Relaxed structures from a DFT study of gaseous AgBr; name: silver monobromide

They can include metastable forms and fragments. An ion may have rearranged or come apart. Learned potentials proposed many of the starting structures.

The neutral form of AgBr (1 Ag and 1 Br atoms, singlet), relaxed in ωB97X-D3(BJ):
2
pbc="F F F"
Ag -0.034 -0.447 -1.117
Br 0.034 0.447 1.117

The cation of AgBr (1 Ag and 1 Br atoms, charge +1, doublet), relaxed in ωB97X-D3(BJ):
2
pbc="F F F"
Ag -0.041 -0.463 -1.19
Br 0.041 0.463 1.19

The anion of AgBr (1 Ag and 1 Br atoms, charge -1, doublet), relaxed in ωB97X-D3(BJ):
2
pbc="F F F"
Ag -0.042 -0.468 -1.201
Br 0.042 0.468 1.201
